Relaxed surfaces of ZnSeO3 (Pnma)

Miller indices refer to the conventional cell with roughly a = 5.9 Å, b = 7.7 Å, c = 5.0 Å. A slab's termination, or an adsorbate's site, needn't be the most stable one. Unless it was free, the lattice is the bulk crystal's, which may come from another functional.

A (001) slab (36 O, 12 Se and 12 Zn atoms), relaxed in r2SCAN+rVV10:
60
Lattice="5.901 0 0 0 7.6089 0 0 0 28.2904" pbc="T T F"
O 5.567 1.902 7.068
O 1.667 4.382 7.098
O 1.667 7.032 7.098
Se 3.907 1.902 7.475
Se 2.627 5.707 7.542
Zn 0.124 3.839 8.069
Zn 0.124 7.575 8.069
O 4.052 0.534 8.512
O 4.052 3.271 8.512
O 5.433 5.707 8.798
O 2.534 5.707 9.303
O 1.135 0.607 9.736
O 1.135 3.197 9.736
Se 0.16 1.902 10.346
Zn 2.98 3.819 10.252
Zn 2.98 7.594 10.252
Se 5.741 5.707 10.494
O 4.79 4.38 11.045
O 4.79 7.033 11.045
O 3.413 1.902 11.247
O 0.448 1.902 12.023
O 1.845 4.39 12.205
O 1.845 7.024 12.205
Se 2.801 5.707 12.776
Se 3.111 1.902 12.931
Zn 0.026 3.813 12.947
Zn 0.026 7.6 12.947
O 4.062 0.587 13.549
O 4.062 3.217 13.549
O 5.471 5.707 13.808
O 2.52 5.707 14.483
O 1.112 0.587 14.741
O 1.112 3.217 14.741
Zn 2.977 3.813 15.343
Zn 2.977 7.6 15.343
Se 0.16 1.902 15.359
Se 5.752 5.707 15.514
O 4.796 4.39 16.085
O 4.796 7.024 16.085
O 3.398 1.902 16.267
O 0.462 1.902 17.043
O 1.84 4.38 17.246
O 1.84 7.033 17.246
Se 2.791 5.707 17.797
Se 3.111 1.902 17.944
Zn 0.029 3.819 18.039
Zn 0.029 7.594 18.039
O 4.085 0.607 18.555
O 4.085 3.197 18.555
O 5.484 5.707 18.987
O 2.483 5.707 19.492
O 1.102 0.534 19.779
O 1.102 3.271 19.779
Zn 3.075 3.839 20.222
Zn 3.075 7.575 20.222
Se 5.577 5.707 20.748
Se 0.956 1.902 20.815
O 2.617 1.902 21.222
O 4.617 4.382 21.192
O 4.617 7.032 21.192

A (110) slab (36 O, 12 Se and 12 Zn atoms), relaxed in r2SCAN+rVV10:
60
Lattice="5.0206 0 0 0 9.629 0 0 0 27.8112" pbc="T T F"
Se 5 8.438 7.009
O 4.771 0.494 7.061
O 1.637 8.278 7.294
O 0.789 5.58 7.581
Zn 2.445 6.687 8.205
Zn 4.968 1.814 8.42
O 4.281 7.851 8.512
O 3.417 4.888 8.685
Se 0.088 5.102 9.022
O 0.69 3.439 9.101
O 3.106 2.001 9.24
Se 2.579 0.345 9.371
O 0.914 0.535 9.709
O 1.796 7.353 10.016
Zn 2.491 3.668 10.274
Zn 4.987 8.379 10.418
O 3.221 9.576 10.919
O 4.087 6.656 11.235
O 1.821 5.197 11.484
Se 2.404 6.822 11.547
O 4.313 3.835 11.6
Se 4.912 2.217 11.683
O 1.584 2.39 11.903
O 0.664 9.089 12.267
Zn 2.476 0.621 12.736
Zn 4.999 5.408 12.723
O 4.316 1.752 13.24
O 3.385 8.482 13.58
Se 0.061 8.65 13.824
O 3.14 5.647 13.94
O 0.629 7.01 13.871
Se 2.572 4.008 13.987
O 0.874 4.175 14.231
O 1.806 1.276 14.571
Zn 4.986 2.407 15.075
Zn 2.488 7.249 15.089
O 3.174 3.568 15.544
O 4.094 0.638 15.908
Se 2.401 0.811 16.129
O 1.803 8.822 16.212
Se 4.915 5.836 16.265
O 4.332 7.46 16.327
O 1.577 6.001 16.576
O 0.711 3.081 16.892
Zn 2.477 4.278 17.393
Zn 5.002 8.989 17.537
O 4.306 5.304 17.795
O 3.424 2.493 18.102
Se 0.068 2.684 18.44
O 0.596 1.027 18.572
O 3.2 9.218 18.71
Se 2.598 7.556 18.789
O 0.907 7.769 19.126
O 1.771 4.806 19.299
Zn 2.458 1.214 19.392
Zn 4.955 5.97 19.606
O 3.299 7.077 20.23
O 4.147 4.379 20.517
O 2.261 2.534 20.75
Se 2.489 4.219 20.802
